Relaxed surfaces of Sc5GeTe4 (I4/m)

Miller indices refer to the conventional cell with roughly a = 9.2 Å, c = 5.8 Å. A slab's termination, or an adsorbate's site, needn't be the most stable one. Unless it was free, the lattice is the bulk crystal's, which may come from another functional.

A (001) slab with Sc2Te8 beyond the crystal's formula (Ge8Sc42Te40), relaxed in r2SCAN:
90
Lattice="13.0653 0 0 0 13.0653 0 0 0 26.4932" pbc="T T F"
Te 2.462 1.413 7.343
Te 7.946 4.071 7.343
Te 5.12 8.994 7.343
Te 10.603 11.652 7.343
Te 11.766 2.655 7.351
Te 3.878 5.233 7.351
Te 9.187 7.832 7.351
Te 1.299 10.411 7.351
Sc 1.211 4.081 7.6
Sc 10.613 5.322 7.6
Ge 0 6.533 7.587
Sc 2.452 7.744 7.6
Sc 11.854 8.985 7.6
Sc 0 0 7.768
Sc 6.533 6.533 7.768
Sc 2.471 1.166 10.176
Sc 7.699 4.062 10.176
Sc 5.366 9.003 10.176
Sc 10.594 11.899 10.176
Te 9.084 1.345 10.259
Sc 11.812 2.396 10.303
Te 5.187 2.552 10.259
Sc 4.137 5.279 10.303
Sc 8.928 7.786 10.303
Te 7.878 10.514 10.259
Sc 1.254 10.67 10.303
Te 3.981 11.72 10.259
Ge 0 0 10.442
Te 1.355 3.908 10.406
Te 10.44 5.177 10.406
Sc 0 6.533 10.423
Ge 6.533 6.533 10.442
Te 2.625 7.888 10.406
Te 11.71 9.158 10.406
Sc 6.533 0 10.659
Sc 0 0 13.247
Ge 6.533 0 13.247
Sc 8.949 1.191 13.247
Te 2.6 1.363 13.247
Sc 5.341 2.417 13.247
Te 11.688 2.589 13.247
Te 7.896 3.932 13.247
Sc 1.166 4.143 13.247
Te 3.943 5.156 13.247
Sc 10.676 5.367 13.247
Ge 0 6.533 13.247
Sc 6.533 6.533 13.247
Sc 2.389 7.699 13.247
Te 9.122 7.91 13.247
Sc 11.899 8.922 13.247
Te 5.169 9.133 13.247
Te 1.377 10.476 13.247
Sc 7.724 10.649 13.247
Te 10.465 11.702 13.247
Sc 4.116 11.874 13.247
Sc 6.533 0 15.835
Ge 0 0 16.051
Te 1.355 3.908 16.087
Te 10.44 5.177 16.087
Sc 0 6.533 16.07
Ge 6.533 6.533 16.051
Te 2.625 7.888 16.087
Te 11.71 9.158 16.087
Te 9.084 1.345 16.234
Sc 11.812 2.396 16.191
Te 5.187 2.552 16.234
Sc 4.137 5.279 16.191
Sc 8.928 7.786 16.191
Te 7.878 10.514 16.234
Sc 1.254 10.67 16.191
Te 3.981 11.72 16.234
Sc 2.471 1.166 16.317
Sc 7.699 4.062 16.317
Sc 5.366 9.003 16.317
Sc 10.594 11.899 16.317
Sc 0 0 18.725
Sc 6.533 6.533 18.725
Sc 1.211 4.081 18.893
Sc 10.613 5.322 18.893
Ge 0 6.533 18.906
Sc 2.452 7.744 18.893
Sc 11.854 8.985 18.893
Te 2.462 1.413 19.15
Te 11.766 2.655 19.142
Te 7.946 4.071 19.15
Te 3.878 5.233 19.142
Te 9.187 7.832 19.142
Te 5.12 8.994 19.15
Te 1.299 10.411 19.142
Te 10.603 11.652 19.15

A (001) slab with Sc4Te6 beyond the crystal's formula (Ge8Sc44Te38), relaxed in r2SCAN:
90
Lattice="9.2385 0 0 0 18.4771 0 0 0 29.3915" pbc="T T F"
Te 7.913 6.376 7.293
Te 2.783 8.314 7.256
Te 6.9 10.417 7.254
Sc 5.609 8.01 7.621
Sc 9.227 8.816 7.762
Te 3.736 11.153 10.137
Te 7.449 13.096 10.141
Te 1.832 14.777 10.099
Te 5.508 16.679 10.104
Te 3.719 1.803 10.178
Te 1.849 5.416 10.248
Sc 8.369 6.647 10.212
Sc 2.565 8.363 10.172
Sc 6.762 10.204 10.201
Te 7.372 3.664 10.257
Ge 0.004 0.011 10.434
Te 5.471 7.389 10.379
Ge 0.031 9.237 10.391
Sc 0.879 11.806 10.499
Sc 6.719 0.834 10.606
Sc 0.85 2.533 10.614
Sc 8.38 15.972 10.582
Sc 2.517 17.62 10.593
Sc 4.637 13.899 10.705
Sc 4.587 4.537 10.81
Sc 3.771 11.357 13.078
Sc 7.134 12.997 13.085
Sc 2.11 14.749 13.101
Sc 5.496 16.38 13.103
Sc 3.734 2.091 13.187
Sc 2.096 5.482 13.231
Te 8.367 6.413 13.176
Te 2.813 8.368 13.184
Sc 0.008 9.228 13.199
Te 6.433 10.105 13.168
Sc 7.139 3.734 13.262
Sc 5.472 7.136 13.306
Te 0.868 12.058 13.281
Ge 4.622 13.869 13.324
Sc 9.234 18.475 13.323
Te 6.411 0.854 13.387
Te 0.851 2.818 13.404
Ge 4.618 4.611 13.43
Te 8.383 15.663 13.362
Te 2.82 17.624 13.372
Ge 0.001 9.247 15.962
Te 3.768 11.04 15.988
Te 7.447 13.004 16.004
Te 1.8 14.711 16.02
Te 5.475 16.672 16.029
Te 3.752 1.8 16.111
Sc 8.386 6.722 16.085
Sc 6.719 10.124 16.13
Sc 4.623 13.86 16.069
Ge 9.236 18.466 16.068
Te 7.425 3.753 16.224
Sc 4.611 4.63 16.192
Te 1.806 5.49 16.208
Te 5.491 7.445 16.215
Sc 2.523 8.376 16.161
Sc 0.885 11.767 16.204
Sc 6.723 0.861 16.306
Sc 0.848 2.501 16.313
Sc 8.362 15.955 16.289
Sc 2.509 17.586 16.291
Sc 0.032 9.321 18.581
Sc 9.221 18.436 18.687
Sc 3.769 11.325 18.778
Sc 7.139 13.023 18.785
Sc 2.102 14.715 18.799
Sc 5.478 16.363 18.81
Sc 3.74 2.052 18.892
Ge 4.589 4.621 19
Te 8.387 6.468 19.013
Ge 4.615 13.847 18.958
Te 2.77 8.442 19.143
Te 6.485 10.194 19.135
Sc 7.096 3.654 19.19
Sc 2.055 5.494 19.22
Sc 5.489 7.211 19.179
Te 0.9 12.055 19.214
Te 6.409 0.762 19.25
Te 0.883 2.705 19.255
Te 8.35 15.656 19.287
Te 2.787 17.558 19.292
Sc 4.631 5.042 21.629
Sc 8.249 5.848 21.77
Te 6.957 3.44 22.138
Te 1.836 5.543 22.136
Te 5.945 7.481 22.099

A (001) slab with Sc4Te6 beyond the crystal's formula (Ge8Sc44Te38), relaxed in r2SCAN:
90
Lattice="9.2385 0 0 0 18.4771 0 0 0 26.4932" pbc="T T F"
Te 2.687 17.278 7.142
Te 6.378 0.75 7.244
Te 1.085 2.592 7.199
Te 0.877 12.128 7.238
Te 2.61 8.512 7.27
Te 6.482 10.181 7.307
Te 8.323 15.658 7.283
Ge 4.615 13.798 7.529
Sc 3.568 1.342 7.634
Sc 5.477 16.345 7.642
Sc 3.747 11.244 7.658
Sc 7.142 12.996 7.687
Sc 0.044 9.546 7.85
Sc 2.096 14.615 7.754
Sc 9.209 18.456 7.804
Sc 0.853 2.518 10.117
Te 7.38 3.802 10.119
Sc 6.718 0.894 10.209
Te 1.836 5.474 10.169
Te 5.528 7.379 10.164
Sc 2.534 8.335 10.155
Sc 2.527 17.596 10.205
Sc 6.685 10.073 10.301
Sc 0.861 11.783 10.273
Sc 8.349 15.944 10.299
Te 3.776 1.865 10.354
Sc 4.615 13.846 10.394
Te 5.472 16.68 10.424
Sc 8.384 6.671 10.528
Ge 9.231 9.217 10.458
Te 3.749 11.025 10.456
Te 7.427 12.991 10.475
Te 1.79 14.726 10.52
Ge 9.228 18.464 10.451
Sc 4.63 4.69 10.741
Sc 7.148 3.742 13.092
Sc 2.099 5.485 13.124
Sc 5.477 7.156 13.134
Ge 4.609 13.849 13.14
Sc 0 0 13.247
Te 6.432 0.869 13.23
Sc 3.756 2.1 13.216
Te 0.866 2.81 13.164
Te 2.808 8.373 13.203
Sc 0 9.239 13.247
Te 0.863 12.044 13.187
Te 8.376 6.433 13.306
Te 6.431 10.104 13.29
Te 8.373 15.668 13.33
Sc 5.482 16.377 13.277
Te 2.806 17.608 13.264
Ge 4.629 4.628 13.353
Sc 3.762 11.321 13.359
Sc 7.14 12.992 13.369
Sc 2.09 14.735 13.401
Sc 4.609 13.787 15.752
Ge 0.011 0.013 16.042
Te 7.449 3.751 15.973
Te 1.812 5.486 16.018
Te 5.49 7.453 16.037
Ge 0.008 9.26 16.035
Sc 0.854 11.806 15.965
Te 3.767 1.797 16.069
Sc 4.624 4.631 16.1
Te 5.463 16.613 16.139
Sc 0.889 2.533 16.195
Sc 8.378 6.694 16.22
Sc 2.553 8.404 16.192
Sc 6.711 0.881 16.288
Sc 6.705 10.142 16.338
Te 3.711 11.098 16.329
Te 7.402 13.003 16.325
Sc 2.52 17.583 16.284
Te 1.859 14.675 16.374
Sc 8.386 15.959 16.376
Sc 9.194 8.931 18.643
Sc 0.03 0.021 18.689
Sc 7.142 3.862 18.739
Sc 2.097 5.481 18.806
Sc 5.491 7.233 18.835
Sc 3.762 2.132 18.851
Sc 5.671 17.135 18.859
Ge 4.623 4.679 18.964
Te 0.916 2.819 19.21
Te 2.756 8.296 19.186
Te 6.629 9.965 19.223
Te 2.861 17.727 19.249
Te 8.362 6.349 19.256
Te 8.153 15.885 19.295
Te 6.551 1.199 19.351

A (001) slab with Sc2Te6 beyond the crystal's formula (Ge8Sc42Te38), relaxed in r2SCAN:
88
Lattice="13.0653 0 0 0 13.0653 0 0 0 26.4932" pbc="T T F"
Te 12.096 2.639 7.225
Te 7.995 4.06 7.315
Te 3.871 5.249 7.292
Te 5.122 8.99 7.332
Te 1.276 10.52 7.317
Te 10.398 11.672 7.317
Te 9.179 7.839 7.353
Ge 13.009 6.714 7.543
Sc 1.176 4.486 7.619
Sc 10.605 5.352 7.592
Sc 2.452 7.85 7.615
Sc 11.776 9.104 7.628
Sc 6.552 6.525 7.777
Sc 12.806 12.899 7.807
Te 9.094 1.365 10.241
Sc 11.866 2.37 10.249
Te 5.144 2.529 10.214
Sc 7.697 4.061 10.181
Sc 5.364 8.987 10.197
Te 3.974 11.738 10.249
Sc 10.584 11.909 10.195
Sc 4.146 5.288 10.289
Sc 8.919 7.778 10.312
Te 7.862 10.505 10.276
Sc 1.239 10.692 10.31
Ge 0.014 0.002 10.434
Te 1.388 3.892 10.36
Te 10.456 5.164 10.385
Ge 6.534 6.524 10.439
Te 2.619 7.908 10.414
Te 11.697 9.159 10.427
Sc 13.063 6.555 10.468
Sc 2.471 1.119 10.594
Sc 6.543 0.005 10.665
Te 10.466 11.701 13.121
Sc 0 0 13.247
Ge 6.533 0 13.247
Sc 8.939 1.203 13.228
Sc 5.355 2.412 13.232
Te 11.687 2.595 13.217
Te 7.897 3.935 13.236
Sc 1.165 4.149 13.219
Te 3.945 5.152 13.235
Sc 10.68 5.369 13.235
Ge 0 6.533 13.247
Sc 6.533 6.533 13.247
Sc 2.386 7.696 13.258
Te 9.121 7.913 13.258
Sc 11.901 8.916 13.274
Te 5.168 9.131 13.257
Te 1.379 10.47 13.277
Sc 7.711 10.653 13.261
Sc 4.126 11.862 13.265
Te 2.6 1.364 13.372
Sc 6.522 13.06 15.828
Sc 10.594 11.946 15.899
Sc 0.002 6.511 16.025
Te 1.368 3.906 16.066
Te 10.446 5.158 16.079
Ge 6.531 6.542 16.054
Te 2.609 7.902 16.108
Te 11.677 9.173 16.133
Ge 13.051 13.063 16.06
Te 9.092 1.328 16.244
Sc 11.826 2.373 16.183
Te 5.203 2.56 16.217
Sc 4.146 5.287 16.181
Sc 8.92 7.777 16.204
Sc 1.2 10.695 16.244
Sc 2.481 1.156 16.299
Sc 7.701 4.079 16.296
Sc 5.368 9.004 16.312
Te 7.921 10.537 16.28
Te 3.971 11.7 16.252
Sc 0.26 0.166 18.686
Sc 6.513 6.54 18.716
Sc 1.289 3.961 18.865
Sc 10.613 5.216 18.878
Ge 0.057 6.351 18.95
Sc 2.461 7.713 18.901
Sc 11.889 8.579 18.875
Te 3.887 5.227 19.14
Te 2.668 1.393 19.176
Te 11.79 2.546 19.176
Te 7.943 4.075 19.161
Te 9.195 7.817 19.201
Te 5.07 9.005 19.179
Te 0.97 10.426 19.268

A (001) slab with GeSc3Te4 beyond the crystal's formula (Ge8Sc38Te32), relaxed in r2SCAN:
78
Lattice="9.2385 0 0 0 18.4771 0 0 0 23.5949" pbc="T T F"
Te 6.466 0.866 7.242
Te 0.889 2.754 7.226
Te 8.471 6.39 7.233
Te 6.483 10.277 7.233
Te 0.905 12.05 7.247
Te 2.797 17.559 7.231
Te 2.731 8.407 7.256
Te 8.351 15.703 7.282
Ge 4.577 4.515 7.534
Ge 4.61 13.881 7.535
Sc 7.081 3.789 7.621
Sc 2.119 5.502 7.611
Sc 3.786 11.32 7.649
Sc 3.736 2.029 7.667
Sc 7.148 13.055 7.686
Sc 2.078 14.727 7.709
Sc 5.487 16.402 7.715
Sc 9.22 9.213 7.764
Sc 0.02 18.452 7.862
Sc 8.321 6.708 10.15
Sc 6.725 0.85 10.239
Sc 0.875 2.498 10.21
Sc 2.562 8.366 10.175
Sc 6.679 10.074 10.185
Sc 0.861 11.766 10.231
Sc 2.508 17.586 10.232
Sc 4.616 4.644 10.326
Te 5.484 7.425 10.269
Sc 8.366 15.938 10.334
Te 7.432 3.738 10.412
Te 1.792 5.485 10.413
Ge 9.238 9.231 10.398
Te 3.749 11.064 10.438
Sc 4.629 13.872 10.412
Te 3.758 1.783 10.459
Te 7.429 12.987 10.478
Te 1.803 14.71 10.493
Te 5.479 16.673 10.504
Ge 9.236 18.465 10.493
Te 0.861 2.836 13.135
Ge 4.622 4.632 13.102
Te 8.378 6.423 13.091
Te 2.816 8.386 13.102
Te 6.429 10.109 13.117
Te 6.426 0.881 13.183
Sc 9.229 9.224 13.183
Te 0.87 12.032 13.157
Ge 4.62 13.866 13.197
Te 2.828 17.611 13.182
Sc 5.492 7.159 13.261
Te 8.374 15.672 13.325
Sc 0.003 18.453 13.269
Sc 3.744 2.121 13.385
Sc 7.133 3.769 13.356
Sc 2.111 5.511 13.363
Sc 3.758 11.33 13.364
Sc 7.179 13.022 13.41
Sc 2.057 14.73 13.42
Sc 5.537 16.388 13.445
Sc 4.599 4.644 15.733
Sc 4.638 13.884 15.831
Sc 0.883 2.59 15.928
Sc 8.371 6.695 15.88
Sc 2.541 8.37 15.886
Sc 6.709 10.041 15.909
Sc 0.833 11.777 15.946
Sc 6.777 0.831 15.974
Sc 2.5 17.595 15.984
Ge 0.043 0.104 16.061
Ge 0.009 9.215 16.06
Te 5.507 7.394 16.313
Te 3.714 11.046 16.348
Te 1.888 14.689 16.339
Te 3.73 1.865 16.369
Te 7.392 3.754 16.353
Te 1.822 5.537 16.364
Te 7.375 12.819 16.362
Te 5.387 16.707 16.362

A (001) slab with Te2 beyond the crystal's formula (Ge8Sc40Te34), relaxed in r2SCAN:
82
Lattice="9.2385 0 0 0 18.4771 0 0 0 29.3915" pbc="T T F"
Te 0.435 8.278 8.237
Te 3.657 11.106 9.999
Te 7.4 13.054 10.032
Te 1.833 14.833 10.036
Te 3.741 1.832 10.134
Te 7.44 3.735 10.118
Te 5.498 7.448 10.147
Te 5.504 16.686 10.083
Te 1.875 5.403 10.264
Ge 0.002 0.005 10.447
Sc 8.424 6.79 10.396
Sc 2.431 8.388 10.357
Ge 9.113 9.495 10.527
Sc 6.722 0.868 10.596
Sc 0.868 2.52 10.628
Sc 6.508 10.276 10.587
Sc 0.893 12.008 10.574
Sc 8.35 15.953 10.582
Sc 2.541 17.636 10.602
Sc 4.612 13.866 10.699
Sc 4.656 4.618 10.752
Sc 3.762 11.375 13.002
Sc 7.107 12.979 13.029
Sc 2.096 14.714 13.032
Sc 3.767 2.092 13.121
Sc 7.155 3.732 13.118
Sc 5.496 16.371 13.06
Sc 2.127 5.48 13.192
Sc 5.495 7.13 13.154
Te 2.821 8.379 13.23
Te 8.382 6.411 13.264
Sc 0.002 9.197 13.304
Ge 4.611 13.88 13.327
Sc 0.004 18.473 13.324
Te 6.428 0.851 13.39
Te 0.88 2.81 13.422
Ge 4.64 4.612 13.362
Te 6.413 10.085 13.364
Te 0.851 12.043 13.353
Te 8.375 15.648 13.371
Te 2.82 17.603 13.391
Te 3.768 1.815 16.038
Te 7.444 3.773 16.028
Ge 9.218 9.246 16.029
Te 3.739 11.048 15.969
Te 7.43 13.006 16.001
Te 1.799 14.732 16.001
Te 5.483 16.687 16.02
Sc 4.617 4.66 16.087
Te 5.476 7.447 16.128
Sc 4.616 13.861 16.067
Ge 0.008 18.455 16.065
Te 1.798 5.479 16.162
Sc 8.363 6.728 16.238
Sc 2.492 8.378 16.2
Sc 6.703 10.126 16.274
Sc 0.853 11.766 16.27
Sc 8.362 15.964 16.331
Sc 6.751 0.879 16.362
Sc 0.857 2.483 16.389
Sc 2.523 17.621 16.359
Sc 9.202 9.239 18.64
Sc 0.007 18.469 18.693
Sc 3.726 1.849 18.817
Sc 7.35 3.582 18.804
Sc 3.752 11.338 18.764
Sc 7.136 12.99 18.796
Sc 2.078 14.698 18.789
Sc 5.508 16.382 18.81
Ge 4.745 4.363 18.865
Ge 4.617 13.852 18.945
Sc 2.188 5.469 19.034
Sc 5.434 7.067 18.995
Te 2.744 8.455 19.127
Te 8.36 6.41 19.245
Te 6.418 10.123 19.273
Te 0.879 12.026 19.257
Te 8.353 15.648 19.309
Te 6.457 0.804 19.36
Te 0.962 2.751 19.392
Te 2.787 17.501 19.356
Te 4.184 5.579 21.155

A (001) slab with Sc6Te8 beyond the crystal's formula (Ge3Sc21Te20), relaxed in r2SCAN:
44
Lattice="9.2385 0 0 0 9.2385 0 0 0 26.4932" pbc="T T F"
Te 6.447 1.268 7.283
Te 1.092 2.639 7.255
Te 8.146 6.599 7.255
Te 2.791 7.971 7.283
Sc 3.543 1.386 7.638
Sc 5.696 7.852 7.638
Sc 0 0 7.797
Sc 0.839 2.555 10.193
Sc 8.4 6.684 10.193
Sc 6.719 0.917 10.281
Te 7.388 3.789 10.276
Te 1.85 5.45 10.276
Sc 2.519 8.322 10.281
Ge 0 0 10.448
Te 3.754 1.835 10.384
Te 5.484 7.404 10.384
Sc 4.619 4.619 10.682
Sc 0 0 13.247
Te 6.431 0.87 13.247
Sc 3.733 2.078 13.247
Te 0.863 2.807 13.247
Sc 7.185 3.735 13.247
Ge 4.619 4.619 13.247
Sc 2.053 5.503 13.247
Te 8.375 6.431 13.247
Sc 5.505 7.161 13.247
Te 2.808 8.368 13.247
Sc 4.619 4.619 15.811
Ge 0 0 16.045
Te 3.754 1.835 16.109
Te 5.484 7.404 16.109
Sc 6.719 0.917 16.212
Te 7.388 3.789 16.217
Te 1.85 5.45 16.217
Sc 2.519 8.322 16.212
Sc 0.839 2.555 16.3
Sc 8.4 6.684 16.3
Sc 0 0 18.696
Sc 3.543 1.386 18.855
Sc 5.696 7.852 18.855
Te 6.447 1.268 19.211
Te 1.092 2.639 19.238
Te 8.146 6.599 19.238
Te 2.791 7.971 19.211

A (001) slab with Sc4Te6 beyond the crystal's formula (Ge3Sc19Te18), relaxed in r2SCAN:
40
Lattice="9.2385 0 0 0 9.2385 0 0 0 26.4932" pbc="T T F"
Te 0.875 2.76 7.279
Te 8.014 6.868 7.331
Te 2.796 7.903 7.27
Sc 1.192 5.582 7.624
Sc 0.361 9.212 7.794
Te 3.811 1.848 10.202
Sc 0.881 2.547 10.21
Te 7.382 3.722 10.224
Sc 2.584 8.369 10.19
Sc 8.301 6.741 10.289
Te 5.473 7.422 10.332
Ge 9.235 0.021 10.433
Te 1.819 5.466 10.379
Sc 6.665 0.871 10.587
Sc 4.674 4.612 10.67
Te 2.805 8.374 13.112
Sc 0 0 13.247
Sc 3.741 2.075 13.2
Te 0.865 2.805 13.218
Sc 7.165 3.764 13.179
Ge 4.619 4.619 13.247
Sc 2.074 5.474 13.315
Te 8.374 6.434 13.275
Sc 5.498 7.163 13.293
Te 6.434 0.864 13.381
Sc 4.565 4.627 15.823
Sc 2.573 8.367 15.907
Te 7.419 3.773 16.114
Ge 0.004 9.218 16.06
Te 3.766 1.816 16.161
Sc 0.937 2.498 16.204
Sc 6.655 0.87 16.303
Te 1.856 5.517 16.269
Sc 8.358 6.691 16.284
Te 5.428 7.391 16.291
Sc 8.877 0.027 18.699
Sc 8.047 3.656 18.87
Te 6.442 1.335 19.223
Te 1.224 2.37 19.162
Te 8.364 6.478 19.214

A (001) slab with Sc14Te16 beyond the crystal's formula (Ge6Sc44Te40), relaxed in r2SCAN:
90
Lattice="13.0653 0 0 0 13.0653 0 0 0 26.4932" pbc="T T F"
Te 12.03 2.877 7.074
Te 3.877 5.354 7.231
Te 9.274 7.742 7.224
Te 1.147 10.334 7.215
Te 10.37 11.982 7.19
Te 2.617 1.172 7.317
Te 7.829 3.81 7.288
Te 5.385 9.097 7.317
Sc 1.581 3.719 7.634
Sc 2.861 8.013 7.59
Sc 11.542 9.472 7.648
Sc 9.646 1.6 7.731
Sc 10.311 5.138 7.678
Sc 13.04 0.087 7.806
Sc 6.586 6.506 7.814
Sc 11.857 2.434 10.14
Sc 2.454 1.16 10.221
Sc 8.926 7.729 10.244
Sc 5.409 8.962 10.229
Sc 1.166 10.71 10.223
Te 3.949 11.683 10.199
Sc 10.67 11.957 10.192
Te 5.202 2.547 10.271
Sc 7.709 4.115 10.28
Sc 4.173 5.298 10.262
Te 7.912 10.522 10.267
Te 9.065 1.364 10.444
Te 1.389 3.945 10.394
Te 10.484 5.17 10.439
Te 2.584 7.89 10.352
Te 11.695 9.13 10.391
Ge 0.019 0.039 10.464
Ge 6.541 6.527 10.453
Sc 13.058 6.52 10.594
Sc 6.463 13.02 10.669
Sc 4.095 11.88 13.14
Sc 0 0 13.247
Ge 6.533 0 13.247
Sc 5.342 2.432 13.248
Sc 1.172 4.096 13.243
Te 3.938 5.148 13.248
Ge 0 6.533 13.247
Sc 6.533 6.533 13.247
Sc 2.426 7.7 13.216
Te 9.128 7.917 13.245
Te 5.168 9.133 13.22
Te 1.38 10.464 13.23
Sc 7.724 10.633 13.246
Te 10.465 11.703 13.237
Te 2.6 1.362 13.256
Te 11.685 2.602 13.263
Te 7.898 3.932 13.273
Sc 10.639 5.365 13.277
Sc 11.893 8.969 13.25
Sc 8.97 1.185 13.353
Sc 6.603 0.046 15.824
Sc 0.007 6.545 15.899
Ge 6.524 6.539 16.04
Te 4.001 11.701 16.049
Ge 13.047 13.027 16.029
Te 1.371 3.935 16.102
Te 10.481 5.175 16.141
Te 2.581 7.896 16.054
Te 11.676 9.121 16.099
Te 5.154 2.543 16.226
Sc 4.14 5.337 16.249
Sc 8.892 7.767 16.231
Sc 5.356 8.951 16.214
Te 7.864 10.518 16.223
Sc 2.395 1.108 16.301
Te 9.117 1.382 16.294
Sc 11.899 2.355 16.27
Sc 7.656 4.104 16.264
Sc 10.611 11.905 16.272
Sc 1.208 10.632 16.353
Sc 6.48 6.559 18.679
Sc 0.025 12.978 18.687
Sc 1.523 3.593 18.846
Sc 2.755 7.928 18.815
Sc 3.42 11.465 18.763
Sc 10.205 5.052 18.904
Sc 11.484 9.347 18.86
Te 7.681 3.968 19.177
Te 5.237 9.255 19.206
Te 10.448 11.894 19.176
Te 2.695 1.083 19.303
Te 11.918 2.731 19.278
Te 3.791 5.323 19.269
Te 9.188 7.711 19.263
Te 1.035 10.188 19.419
